Relaxed structures from a DFT study of one NO molecule in amorphous Si4O5N2

They can include metastable forms, forms that only their symmetry keeps from distorting, and reference structures, such as a clean host or a free molecule. Many lattices were held, and may come from another functional. Learned potentials proposed many of the starting structures, and made any amorphous part.

A cell of the film with one added NO (21 N, 51 O and 40 Si atoms, net moment 1 μB), relaxed in r2SCAN+rVV10:
112
Lattice="11.6007 0.2662 -0.1371 0.2662 11.3805 0.1104 -0.1371 0.1104 11.2703" pbc="T T T"
O 8.299 2.959 0.236
N 5.752 4.039 0.427
O 10.588 6.378 0.503
Si 4.75 7.861 0.472
Si 4.127 3.409 0.589
O 3.066 4.621 0.64
O 5.854 6.693 0.617
Si 2.245 5.999 0.84
O 3.296 7.225 0.793
O 10.092 9.163 1.003
Si 4.281 10.599 1.184
Si 7.147 3.461 1.271
O 4.828 9.114 1.477
N 0.13 0.66 1.629
N 8.996 11.554 1.63
O 2.784 10.917 1.699
O 4.959 0.139 1.966
O 4.048 2.619 1.989
Si 11.1 5.955 1.962
Si 10.191 0.888 2.188
O 10.746 4.37 2.188
Si 9.373 9.987 2.202
N 6.658 2.189 2.279
O 8.047 4.414 2.281
N 1.233 5.915 2.284
Si 1.46 0.084 2.643
Si 5.115 1.587 2.631
Si 7.857 1.109 2.792
N 9.36 2.099 3.006
Si 9.41 3.82 2.969
O 10.16 6.807 2.96
O 10.615 10.737 3.181
N 8.671 9.063 3.424
O 1.919 1.249 3.658
O 1.414 10.159 3.711
O 2.149 3.83 3.798
Si 1.757 5.394 3.871
O 6.223 8.601 4.012
N 7.479 11.464 3.972
Si 9.674 7.854 4.075
O 4.723 1.449 4.16
Si 7.289 9.883 4.284
Si 11.639 10.123 4.36
O 9.635 4.38 4.476
O 3.037 6.203 4.481
Si 1.897 2.505 4.701
N 11.183 8.532 4.742
N 0.443 5.559 5.032
Si 11.051 4.442 5.264
O 8.895 7.127 5.279
N 0.373 2.701 5.441
O 11.394 11.209 5.515
Si 4.313 1.136 5.646
Si 5.837 8.433 5.599
O 4.261 8.197 5.757
Si 3.296 6.931 5.926
Si 0.338 7.061 5.923
N 3.084 2.322 5.962
N 6.671 9.861 5.972
O 3.765 11.125 6.073
O 1.84 7.526 6.341
O 6.582 7.249 6.465
O 5.634 1.05 6.586
Si 8.178 7.213 6.745
N 10.721 4.302 6.945
O 3.952 5.936 7.027
Si 6.726 11.076 7.135
Si 11.63 11.271 7.11
Si 0.043 2.605 7.156
N 11.031 7.159 7.227
O 11.046 1.416 7.485
O 1.573 10.654 7.495
Si 2.877 2.556 7.646
O 8.778 8.499 7.57
Si 3.134 10.982 7.571
O 8.271 11.399 7.572
N 8.622 5.881 7.69
Si 10.323 5.664 7.827
O 10.828 10.051 7.777
O 6.25 4.617 7.878
O 1.357 2.974 8.024
Si 4.692 5.028 8.149
Si 10.34 8.535 8.07
O 3.872 3.656 8.233
O 3.877 9.777 8.329
N 3.132 1.037 8.403
Si 7.662 4.889 8.654
N 6.337 10.67 8.837
O 8.616 3.616 9.007
Si 7.982 11.161 9.187
O 10.78 5.565 9.372
O 4.682 5.718 9.634
Si 4.905 10.036 9.566
O 8.225 1.177 9.672
N 10.695 8.294 9.759
O 8.8 10.031 9.992
Si 2.959 1.049 10.117
O 7.275 5.599 10.082
Si 8.888 2.522 10.179
O 4.981 8.581 10.276
Si 11.187 6.766 10.374
O 1.373 0.994 10.52
O 10.452 2.178 10.546
O 11.234 10.927 10.645
O 3.548 2.445 10.716
Si 10.205 9.661 10.694
Si 5.827 5.602 10.806
O 1.166 6.376 10.823
N 4.098 11.04 10.764
Si -0.084 0.75 11.14
O 6.102 1.267 11.124
N 6.748 11.547 11.277

A cell of the film with one added NO (21 N, 51 O and 40 Si atoms, net moment 1 μB), relaxed in r2SCAN+rVV10:
112
Lattice="11.6007 0.2662 -0.1371 0.2662 11.3805 0.1104 -0.1371 0.1104 11.2703" pbc="T T T"
O 8.329 3.128 0.302
Si 4.661 7.885 0.438
O 7.024 10.002 0.371
N 5.731 4.091 0.45
O 10.546 6.468 0.514
Si 4.119 3.419 0.597
O 5.805 6.749 0.581
O 3.022 4.601 0.667
Si 2.196 5.983 0.832
O 3.238 7.208 0.762
O 10.171 9.263 0.996
N 7.555 9.274 1.099
Si 4.294 10.675 1.085
Si 7.124 3.544 1.319
O 4.673 9.149 1.441
N 8.777 0.256 1.521
N 0.124 0.731 1.576
O 5.163 0.187 1.658
O 2.884 11.164 1.676
O 4.055 2.584 1.975
Si 11.066 6.025 1.966
Si 10.213 0.952 2.205
O 10.699 4.445 2.187
Si 9.352 10.046 2.184
N 6.657 2.242 2.286
N 1.199 5.96 2.28
O 7.996 4.489 2.364
Si 1.461 0.167 2.58
Si 5.148 1.529 2.555
Si 7.877 1.168 2.763
N 9.369 2.168 3.022
Si 9.385 3.888 2.997
O 10.157 6.89 2.976
O 10.646 10.821 3.205
N 8.758 9.168 3.517
O 1.826 1.312 3.64
O 1.457 10.174 3.563
O 2.138 3.896 3.774
Si 1.741 5.457 3.866
N 7.454 11.519 3.921
O 4.604 1.157 4.012
O 6.266 8.689 3.999
Si 9.729 7.929 4.121
Si 7.348 9.95 4.309
Si 11.726 10.168 4.309
O 9.629 4.46 4.497
O 3.023 6.274 4.465
Si 1.867 2.566 4.663
N 11.25 8.591 4.751
N 0.449 5.619 5.049
Si 11.048 4.508 5.275
O 8.941 7.19 5.312
N 0.357 2.766 5.419
Si 4.219 1.061 5.543
O 11.641 11.238 5.502
Si 5.872 8.483 5.579
O 4.292 8.248 5.716
N 3.1 2.345 5.87
Si 3.314 6.993 5.91
Si 0.366 7.117 5.948
N 6.746 9.891 5.996
O 3.58 11.124 6.027
O 6.589 7.271 6.425
O 1.868 7.577 6.372
O 5.524 0.994 6.516
Si 8.174 7.23 6.752
N 10.729 4.34 6.958
O 3.966 5.992 7.005
Si 0.044 2.637 7.128
Si 11.662 11.282 7.114
N 11.026 7.201 7.237
Si 6.71 11.119 7.153
O 11.054 1.439 7.44
Si 2.896 2.578 7.561
O 8.737 8.502 7.627
Si 3.092 10.991 7.575
O 8.208 11.621 7.64
N 8.608 5.879 7.677
O 10.746 10.09 7.68
O 1.543 10.617 7.715
O 6.234 4.655 7.846
Si 10.31 5.7 7.829
O 1.381 3 7.958
Si 4.681 5.06 8.119
Si 10.314 8.577 8.064
O 3.872 3.684 8.16
O 3.934 9.8 8.239
N 3.128 1.073 8.348
Si 7.637 4.892 8.641
N 6.343 10.67 8.852
O 8.515 3.564 9.003
Si 7.912 11.29 9.232
O 10.707 5.609 9.39
Si 4.886 10.061 9.528
O 4.65 5.719 9.619
N 10.684 8.351 9.751
O 7.737 1.274 9.966
O 8.919 10.257 9.959
Si 2.946 1.12 10.062
O 7.242 5.627 10.06
Si 8.723 2.52 10.24
O 4.888 8.603 10.244
Si 11.144 6.811 10.377
O 1.351 1.143 10.474
O 10.286 2.053 10.462
O 11.393 10.921 10.606
O 3.595 2.481 10.681
Si 10.276 9.745 10.679
N 4.062 11.084 10.677
Si 5.796 5.634 10.793
O 1.118 6.349 10.812
Si -0.094 0.797 11.093

A cell of the film with one added NO (21 N, 51 O and 40 Si atoms, net moment 1 μB), relaxed in r2SCAN+rVV10:
112
Lattice="11.6342 0.0814 0.1284 0.0726 10.8882 0.2181 0.1301 0.2292 11.4062" pbc="T T T"
O 5.09 1.814 0.315
N 9.283 4.693 0.33
Si 1.469 6.449 0.345
N 11.412 3.086 0.434
O 6.727 4.907 0.536
O 7.7 2.455 0.599
N 0.69 7.984 0.63
Si 6.619 1.252 0.709
N 9.664 7.395 0.661
O 2.632 3.104 0.78
Si 9.148 8.898 1.341
O 4.37 5.255 1.35
Si 9.528 5.865 1.53
N 2.892 2.924 1.901
N 1.885 5.889 1.936
O 6.962 0.539 2.13
Si 10.917 3.351 2.105
Si 0.233 8.679 2.136
O 10.421 9.522 2.137
O 7.842 8.632 2.244
N 10.911 5.094 2.326
Si 3.507 6.144 2.371
O 4.075 7.723 2.359
O 1.294 9.878 2.475
O 8.299 6.041 2.565
O 9.441 2.983 2.763
O 0.336 2.359 2.852
Si 0.54 5.824 3.023
Si 7.801 7.401 3.298
O 5.446 2.119 3.427
O 3.147 0.415 3.486
N 11.579 7.492 3.459
Si 6.739 1.06 3.666
O 6.313 7.274 3.839
Si 4.709 7.497 3.894
Si 1.844 10.459 3.877
O 3.905 6.038 3.957
Si 4.417 1.121 4.232
O 8.093 1.598 4.389
Si 9.033 2.972 4.356
O 0.876 5.037 4.413
O 8.921 7.75 4.392
Si 0.299 2.036 4.477
N 0.522 0.33 4.695
Si 10.462 7.532 4.803
O 1.843 9.143 4.849
O 4.404 8.732 4.872
N 5.8 10.944 4.864
O 7.973 4.074 4.965
O 1.625 2.737 5.093
N 10.605 3.152 5.185
O 3.933 1.76 5.61
O 10.783 8.92 5.57
Si 11.415 4.695 5.722
O 10.559 6.118 5.671
Si 0.534 9.622 5.718
O 3.716 4.33 5.839
Si 5.263 9.695 5.864
Si 2.933 2.932 5.999
O 5.157 6.638 6.143
O 7.68 6.396 6.186
Si 7.625 4.787 6.395
O 6.496 8.855 6.522
Si 4.628 5.247 6.788
Si 6.506 7.275 6.832
O 0.48 4.332 7.077
O 4.258 10.235 7.069
O 0.907 9.072 7.184
N 6.122 4.456 7.301
O 8.92 4.469 7.29
O 2.538 2.78 7.548
O 3.684 5.82 7.976
O 9.642 2.29 8.325
Si 1.358 3.601 8.288
O 6.533 7.019 8.433
O 11.316 11.007 8.438
Si 3.783 10.116 8.626
Si 9.175 3.783 8.704
Si 0.577 9.603 8.66
Si 10.076 0.904 9.006
O 5.596 2.44 9.026
Si 6.11 3.982 9
O 8.812 10.916 9.139
O 0.681 2.481 9.233
N 2.119 9.975 9.238
N 4.582 8.76 9.276
O 10.465 4.454 9.423
O 2.056 4.566 9.404
Si 3.395 5.486 9.533
N 3.924 0.507 9.624
N 7.743 4.017 9.635
Si 6.096 8.041 9.614
O 11.289 8.675 9.724
O 7.387 8.955 9.789
N 4.952 4.865 10.039
Si 5.262 1.357 10.187
Si 7.93 10.346 10.349
O 10.613 1.12 10.535
N 2.924 6.784 10.645
N 6.675 0.493 10.697
Si 0.336 1.892 10.713
Si 2.656 10.71 10.711
Si 3.979 8.175 10.799
N 0.215 6.062 10.885
Si 10.926 4.71 10.955
N 5.524 7.401 11.108
Si 11.204 7.768 11.088
O 1.524 0.847 11.186
Si 7.966 4.155 11.346
Si 5.453 5.726 11.476
O 3.301 9.452 11.594
O 8.935 10.145 11.583

A cell of the film with one added NO (21 N, 51 O and 40 Si atoms, net moment 1 μB), relaxed in r2SCAN+rVV10:
112
Lattice="11.6342 0.0814 0.1284 0.0726 10.8882 0.2181 0.1301 0.2292 11.4062" pbc="T T T"
O 5.088 1.819 0.31
N 9.29 4.685 0.334
Si 1.474 6.444 0.349
N 11.432 3.089 0.442
O 6.733 4.908 0.534
O 7.698 2.453 0.599
N 0.695 7.98 0.635
Si 6.615 1.253 0.709
N 2.667 3.114 0.684
N 9.666 7.392 0.662
Si 9.149 8.896 1.34
O 4.377 5.253 1.355
Si 9.53 5.862 1.532
O 2.839 2.881 1.811
N 1.89 5.884 1.94
O 6.954 0.54 2.131
Si 10.916 3.351 2.112
Si 0.236 8.679 2.139
O 10.423 9.519 2.136
O 7.842 8.631 2.24
N 10.913 5.094 2.33
Si 3.512 6.144 2.372
O 4.077 7.723 2.362
O 1.293 9.881 2.481
O 8.299 6.039 2.565
O 9.433 2.992 2.762
O 0.317 2.345 2.858
Si 0.543 5.824 3.027
Si 7.802 7.4 3.296
O 5.439 2.122 3.429
O 3.139 0.431 3.486
N 11.584 7.493 3.462
Si 6.733 1.064 3.666
O 6.315 7.275 3.84
Si 4.711 7.496 3.896
Si 1.841 10.466 3.881
O 3.908 6.036 3.958
Si 4.414 1.124 4.237
O 8.088 1.601 4.387
Si 9.029 2.975 4.356
O 0.875 5.037 4.417
O 8.923 7.752 4.388
Si 0.293 2.036 4.482
N 0.519 0.331 4.703
Si 10.463 7.533 4.803
O 4.404 8.732 4.873
O 1.846 9.15 4.854
N 5.796 10.946 4.865
O 7.971 4.076 4.969
O 1.625 2.737 5.088
N 10.6 3.153 5.188
O 3.933 1.763 5.615
O 10.783 8.921 5.569
Si 11.41 4.695 5.723
O 10.556 6.119 5.671
Si 0.533 9.623 5.721
O 3.713 4.332 5.847
Si 5.262 9.695 5.865
Si 2.929 2.934 6.001
O 5.16 6.638 6.141
O 7.682 6.399 6.185
Si 7.627 4.791 6.398
O 6.496 8.858 6.522
Si 4.63 5.249 6.792
Si 6.507 7.277 6.832
O 0.474 4.329 7.076
O 4.256 10.234 7.07
O 0.899 9.073 7.188
N 6.125 4.457 7.302
O 8.923 4.478 7.293
O 2.531 2.776 7.547
O 3.696 5.829 7.982
O 9.647 2.293 8.315
Si 1.354 3.602 8.287
O 6.536 7.02 8.433
O 11.317 11.008 8.455
Si 3.783 10.114 8.627
Si 9.179 3.784 8.704
Si 0.577 9.601 8.665
Si 10.073 0.911 9.01
O 5.598 2.437 9.022
Si 6.113 3.979 9.001
O 8.807 10.926 9.143
O 0.688 2.481 9.239
N 2.121 9.966 9.239
N 4.587 8.761 9.278
O 10.47 4.449 9.428
O 2.049 4.581 9.388
Si 3.396 5.485 9.536
N 3.92 0.507 9.624
N 7.746 4.013 9.635
Si 6.1 8.041 9.615
O 11.29 8.672 9.729
O 7.391 8.955 9.789
N 4.953 4.86 10.042
Si 5.259 1.356 10.185
Si 7.929 10.348 10.352
O 10.6 1.142 10.541
N 2.928 6.783 10.648
N 6.67 0.489 10.701
Si 0.339 1.891 10.717
Si 2.655 10.703 10.712
Si 3.983 8.173 10.8
N 0.22 6.06 10.889
Si 10.934 4.709 10.959
N 5.528 7.398 11.108
Si 11.209 7.765 11.093
O 1.51 0.827 11.186
Si 7.97 4.152 11.346
Si 5.456 5.724 11.478
O 3.304 9.45 11.596
O 8.937 10.145 11.583

A cell of the film with one added NO (21 N, 51 O and 40 Si atoms, net moment 1 μB), relaxed in r2SCAN+rVV10:
112
Lattice="11.6342 0.0814 0.1284 0.0726 10.8882 0.2181 0.1301 0.2292 11.4062" pbc="T T T"
O 5.066 1.824 0.302
N 9.284 4.699 0.321
Si 1.464 6.43 0.348
N 11.435 3.098 0.429
O 6.73 4.942 0.524
O 7.674 2.486 0.615
Si 6.599 1.278 0.709
N 9.67 7.403 0.667
N 0.702 7.962 0.655
O 4.346 5.198 1.327
Si 9.154 8.901 1.355
Si 9.532 5.866 1.525
N 1.885 5.841 1.929
O 6.941 0.55 2.122
Si 10.94 3.353 2.102
Si 0.246 8.675 2.148
O 10.435 9.519 2.145
N 10.911 5.096 2.323
O 4.075 7.687 2.327
O 7.852 8.634 2.263
Si 3.509 6.106 2.354
O 1.302 9.88 2.482
O 8.303 6.036 2.561
O 9.462 2.974 2.756
O 0.358 2.371 2.856
Si 0.543 5.815 3.022
Si 7.808 7.391 3.303
O 5.446 2.137 3.441
O 3.135 0.467 3.469
N 11.598 7.486 3.467
Si 6.734 1.067 3.661
O 6.314 7.256 3.826
O 3.912 6.018 3.939
Si 4.711 7.48 3.866
Si 1.847 10.483 3.876
Si 4.417 1.133 4.236
Si 9.04 2.967 4.346
O 8.097 1.593 4.375
O 0.872 5.035 4.417
O 8.931 7.732 4.398
Si 0.303 2.048 4.476
N 0.52 0.344 4.694
Si 10.476 7.535 4.804
O 4.409 8.727 4.831
O 1.865 9.176 4.862
N 5.793 10.945 4.852
O 7.972 4.062 4.955
O 1.627 2.742 5.106
N 10.606 3.157 5.186
O 10.794 8.938 5.541
O 3.933 1.755 5.623
Si 11.416 4.697 5.729
O 10.571 6.131 5.695
Si 0.539 9.638 5.718
O 3.717 4.329 5.828
Si 5.261 9.685 5.838
Si 2.937 2.933 6.006
O 5.141 6.646 6.142
O 7.656 6.375 6.162
Si 7.614 4.771 6.383
O 6.498 8.85 6.494
Si 4.619 5.25 6.782
Si 6.5 7.273 6.821
O 4.258 10.217 7.049
O 0.483 4.338 7.084
O 0.888 9.07 7.186
N 6.113 4.457 7.292
O 8.908 4.456 7.284
O 2.549 2.792 7.557
O 3.663 5.811 7.966
N 9.343 7.796 8.01
O 9.604 2.271 8.334
Si 1.36 3.603 8.292
O 6.512 7.028 8.425
O 11.322 11.03 8.422
Si 3.788 10.118 8.609
Si 9.162 3.774 8.704
Si 0.586 9.631 8.658
O 9.4 6.995 8.854
Si 10.079 0.897 9.011
O 5.594 2.449 9.009
Si 6.106 3.989 8.991
O 0.678 2.475 9.22
N 2.128 10.007 9.218
O 8.839 10.872 9.153
N 4.563 8.753 9.268
O 10.465 4.42 9.421
O 2.055 4.556 9.422
Si 3.39 5.487 9.528
N 3.945 0.506 9.606
N 7.734 4.023 9.634
Si 6.074 8.04 9.613
O 11.332 8.742 9.779
O 7.353 8.969 9.807
N 4.949 4.871 10.024
Si 5.266 1.371 10.175
Si 7.926 10.352 10.365
O 10.629 1.116 10.538
N 2.914 6.78 10.642
N 6.688 0.527 10.691
Si 0.348 1.901 10.71
Si 2.671 10.729 10.695
Si 3.96 8.176 10.795
Si 10.925 4.712 10.947
N 0.21 6.067 10.872
N 5.502 7.399 11.108
Si 11.214 7.778 11.098
O 1.558 0.881 11.18
Si 7.96 4.175 11.343
Si 5.439 5.721 11.468
O 3.29 9.463 11.582
O 8.922 10.15 11.605

A cell of the film with one added NO (21 N, 51 O and 40 Si atoms, net moment 1 μB), relaxed in r2SCAN+rVV10:
112
Lattice="11.6342 0.0814 0.1284 0.0726 10.8882 0.2181 0.1301 0.2292 11.4062" pbc="T T T"
O 5.076 1.827 0.297
N 9.279 4.704 0.322
Si 1.457 6.442 0.342
N 11.429 3.102 0.426
O 6.72 4.929 0.531
O 7.687 2.48 0.609
N 0.689 7.969 0.647
Si 6.607 1.276 0.703
N 9.666 7.409 0.679
O 4.337 5.2 1.325
Si 9.152 8.907 1.364
Si 9.527 5.87 1.527
N 1.879 5.851 1.923
O 6.943 0.551 2.119
Si 10.936 3.356 2.1
Si 0.241 8.677 2.144
O 10.431 9.527 2.155
N 10.907 5.098 2.322
O 4.075 7.691 2.323
O 7.846 8.639 2.268
Si 3.503 6.112 2.35
O 1.303 9.878 2.477
O 8.298 6.038 2.564
O 9.458 2.978 2.755
O 0.354 2.371 2.851
Si 0.54 5.818 3.019
Si 7.804 7.394 3.305
O 5.443 2.137 3.435
O 3.132 0.466 3.468
N 11.594 7.489 3.466
Si 6.732 1.069 3.657
O 6.309 7.257 3.828
O 3.903 6.024 3.937
Si 4.707 7.484 3.863
Si 1.845 10.48 3.872
Si 4.415 1.135 4.232
Si 9.037 2.969 4.345
O 8.094 1.595 4.373
O 0.875 5.033 4.41
O 8.927 7.737 4.399
Si 0.3 2.044 4.472
N 0.517 0.34 4.688
Si 10.472 7.533 4.803
O 4.407 8.731 4.829
N 5.793 10.948 4.849
O 1.861 9.172 4.857
O 7.97 4.064 4.957
O 1.623 2.739 5.104
N 10.604 3.154 5.184
O 3.932 1.758 5.619
O 10.793 8.929 5.553
Si 11.417 4.694 5.72
O 10.566 6.119 5.677
Si 0.538 9.634 5.715
O 3.711 4.33 5.827
Si 5.261 9.688 5.835
Si 2.933 2.932 6.004
O 5.132 6.648 6.139
O 7.652 6.381 6.161
Si 7.611 4.776 6.383
O 6.498 8.851 6.489
Si 4.613 5.251 6.78
Si 6.491 7.273 6.815
O 4.262 10.22 7.048
O 0.482 4.34 7.078
O 0.894 9.078 7.186
N 6.109 4.462 7.291
O 8.902 4.461 7.287
O 2.546 2.792 7.555
O 3.66 5.816 7.965
O 9.528 7.567 8.027
O 9.596 2.273 8.341
Si 1.357 3.606 8.288
O 6.519 7.036 8.419
O 11.329 11.043 8.416
Si 3.794 10.123 8.609
Si 9.153 3.776 8.706
Si 0.592 9.644 8.656
Si 10.082 0.898 9.011
O 5.596 2.449 9.004
Si 6.101 3.992 8.99
N 9.387 6.978 9.018
O 0.671 2.483 9.218
N 2.135 10.013 9.216
O 8.848 10.863 9.153
N 4.572 8.759 9.27
O 10.457 4.433 9.417
O 2.051 4.56 9.418
Si 3.385 5.492 9.527
N 3.949 0.51 9.606
N 7.728 4.026 9.636
Si 6.08 8.04 9.616
O 11.334 8.763 9.779
O 7.369 8.954 9.82
N 4.944 4.872 10.022
Si 5.273 1.372 10.171
Si 7.934 10.347 10.366
O 10.633 1.115 10.537
N 2.91 6.787 10.637
N 6.694 0.524 10.684
Si 0.348 1.906 10.708
Si 2.675 10.734 10.694
Si 3.962 8.179 10.793
Si 10.919 4.718 10.946
N 0.204 6.072 10.866
N 5.502 7.395 11.106
Si 11.197 7.781 11.085
O 1.562 0.89 11.176
Si 7.957 4.174 11.344
Si 5.435 5.718 11.469
O 3.291 9.465 11.58
O 8.925 10.156 11.612

A cell of the film with one added NO (21 N, 51 O and 40 Si atoms, net moment 1 μB), relaxed in r2SCAN+rVV10:
112
Lattice="11.6342 0.0814 0.1284 0.0726 10.8882 0.2181 0.1301 0.2292 11.4062" pbc="T T T"
O 5.031 1.782 0.318
N 9.288 4.69 0.331
Si 1.46 6.449 0.343
N 11.445 3.106 0.429
O 6.74 4.977 0.523
O 7.632 2.509 0.645
N 0.686 7.983 0.636
Si 6.582 1.277 0.7
N 9.657 7.402 0.659
O 4.348 5.212 1.328
Si 9.136 8.897 1.356
Si 9.534 5.865 1.528
N 1.882 5.865 1.926
O 6.93 0.522 2.096
Si 10.946 3.359 2.101
Si 0.23 8.68 2.141
O 10.415 9.516 2.148
N 10.917 5.101 2.322
O 4.083 7.691 2.334
O 7.838 8.62 2.266
Si 3.506 6.117 2.354
O 1.286 9.887 2.468
O 8.313 6.031 2.574
O 9.466 2.986 2.748
O 0.359 2.369 2.852
Si 0.543 5.823 3.024
Si 7.806 7.383 3.311
O 5.444 2.125 3.419
O 3.123 0.468 3.461
N 11.589 7.492 3.466
Si 6.729 1.05 3.631
O 6.314 7.237 3.836
O 3.903 6.016 3.94
Si 4.712 7.473 3.872
Si 1.837 10.481 3.864
Si 4.415 1.124 4.218
O 8.101 1.582 4.324
Si 9.035 2.964 4.335
O 0.877 5.033 4.413
O 8.926 7.739 4.405
Si 0.302 2.042 4.473
N 0.514 0.336 4.689
Si 10.47 7.53 4.81
O 4.402 8.714 4.838
O 1.856 9.167 4.84
N 5.784 10.926 4.82
O 7.969 4.056 4.956
O 1.631 2.731 5.1
N 10.604 3.15 5.181
O 3.948 1.754 5.611
O 10.792 8.922 5.567
Si 11.417 4.691 5.724
O 10.566 6.116 5.68
Si 0.542 9.629 5.712
O 3.719 4.322 5.831
Si 5.26 9.677 5.832
Si 2.941 2.923 6.002
O 5.152 6.638 6.144
O 7.68 6.374 6.187
Si 7.621 4.764 6.39
O 6.498 8.839 6.484
Si 4.618 5.248 6.783
Si 6.509 7.266 6.826
O 4.242 10.203 7.036
N 7.199 1.696 7.081
O 0.488 4.332 7.078
O 0.915 9.071 7.178
O 6.716 0.666 7.325
O 8.908 4.427 7.288
N 6.113 4.463 7.301
O 2.548 2.78 7.552
O 3.66 5.816 7.962
Si 1.367 3.605 8.288
O 9.646 2.27 8.388
O 6.549 7.036 8.432
O 11.358 11.026 8.433
Si 3.784 10.098 8.6
Si 9.162 3.77 8.717
Si 0.59 9.603 8.654
Si 10.13 0.889 9.046
Si 6.098 4.018 9.007
O 5.494 2.516 9.056
O 0.677 2.489 9.228
N 2.127 9.973 9.236
O 8.902 10.853 9.177
N 4.565 8.737 9.255
O 10.453 4.461 9.419
O 2.065 4.559 9.418
Si 3.391 5.504 9.528
N 3.947 0.487 9.587
N 7.729 4.016 9.645
Si 6.087 8.05 9.613
O 11.294 8.687 9.724
O 7.353 8.995 9.794
N 4.957 4.92 10.03
Si 5.245 1.376 10.172
Si 7.933 10.369 10.358
N 6.705 0.575 10.647
O 10.681 1.087 10.572
N 2.913 6.795 10.642
Si 0.38 1.909 10.723
Si 2.682 10.722 10.695
Si 3.968 8.184 10.793
Si 10.926 4.715 10.947
N 0.208 6.071 10.875
N 5.514 7.429 11.12
Si 11.2 7.777 11.087
O 1.601 0.902 11.184
Si 7.952 4.184 11.355
Si 5.446 5.754 11.477
O 3.307 9.467 11.59
O 8.893 10.163 11.627

A cell of the film with one added NO (21 N, 51 O and 40 Si atoms, net moment 1 μB), relaxed in r2SCAN+rVV10:
112
Lattice="11.6342 0.0814 0.1284 0.0726 10.8882 0.2181 0.1301 0.2292 11.4062" pbc="T T T"
O 5.032 1.788 0.312
N 9.286 4.69 0.331
Si 1.46 6.449 0.344
N 11.441 3.104 0.428
O 6.737 4.972 0.526
O 7.634 2.505 0.642
N 0.687 7.983 0.636
Si 6.579 1.277 0.701
N 9.657 7.401 0.659
O 4.347 5.213 1.329
Si 9.137 8.898 1.353
Si 9.534 5.865 1.528
N 1.882 5.866 1.926
O 6.925 0.523 2.098
Si 10.945 3.359 2.101
Si 0.23 8.681 2.141
O 10.415 9.517 2.146
N 10.917 5.101 2.321
O 4.082 7.693 2.336
O 7.838 8.621 2.263
Si 3.506 6.118 2.355
O 1.287 9.887 2.469
O 8.313 6.032 2.573
O 9.465 2.986 2.748
O 0.359 2.369 2.851
Si 0.543 5.823 3.024
Si 7.806 7.385 3.309
O 5.442 2.126 3.423
O 3.125 0.465 3.463
N 11.588 7.492 3.465
Si 6.729 1.053 3.633
O 6.313 7.238 3.834
O 3.902 6.018 3.942
Si 4.712 7.475 3.873
Si 1.838 10.48 3.865
Si 4.414 1.125 4.223
O 8.1 1.583 4.324
Si 9.035 2.963 4.335
O 0.876 5.033 4.413
O 8.925 7.741 4.403
Si 0.302 2.042 4.472
N 0.515 0.336 4.689
Si 10.468 7.53 4.808
O 4.406 8.718 4.838
O 1.856 9.166 4.841
N 5.787 10.932 4.83
O 7.966 4.051 4.959
O 1.63 2.732 5.1
N 10.604 3.15 5.181
O 3.945 1.753 5.616
O 10.792 8.922 5.567
Si 11.415 4.692 5.723
O 10.564 6.116 5.678
Si 0.541 9.629 5.712
O 3.719 4.321 5.832
Si 5.266 9.677 5.836
Si 2.938 2.923 6.004
O 5.15 6.637 6.142
O 7.68 6.373 6.184
Si 7.619 4.765 6.39
O 6.502 8.833 6.48
Si 4.618 5.247 6.784
Si 6.508 7.262 6.825
O 7.25 1.689 7.035
O 4.248 10.205 7.038
O 0.486 4.332 7.077
O 0.913 9.072 7.178
O 8.907 4.425 7.287
N 6.113 4.466 7.302
N 6.777 0.678 7.36
O 2.544 2.78 7.553
O 3.66 5.816 7.963
Si 1.364 3.605 8.289
O 9.641 2.274 8.395
O 6.547 7.034 8.431
O 11.347 11.023 8.432
Si 3.786 10.1 8.601
Si 9.162 3.776 8.719
Si 0.588 9.605 8.654
Si 10.121 0.89 9.044
O 5.506 2.512 9.05
Si 6.097 4.018 9.005
O 0.672 2.489 9.227
N 2.126 9.976 9.234
O 8.885 10.861 9.17
N 4.566 8.738 9.256
O 10.453 4.468 9.418
O 2.062 4.559 9.418
Si 3.389 5.503 9.528
N 3.945 0.489 9.588
N 7.728 4.019 9.645
Si 6.086 8.048 9.613
O 11.293 8.687 9.725
O 7.355 8.988 9.797
N 4.954 4.916 10.03
Si 5.248 1.375 10.168
Si 7.928 10.365 10.359
O 10.675 1.084 10.569
N 2.912 6.794 10.642
N 6.701 0.567 10.655
Si 0.374 1.906 10.722
Si 2.68 10.723 10.695
Si 3.968 8.183 10.793
Si 10.926 4.716 10.948
N 0.208 6.071 10.877
N 5.513 7.426 11.119
Si 11.2 7.777 11.087
O 1.595 0.9 11.183
Si 7.951 4.182 11.356
Si 5.444 5.751 11.477
O 3.305 9.467 11.589
O 8.898 10.161 11.619
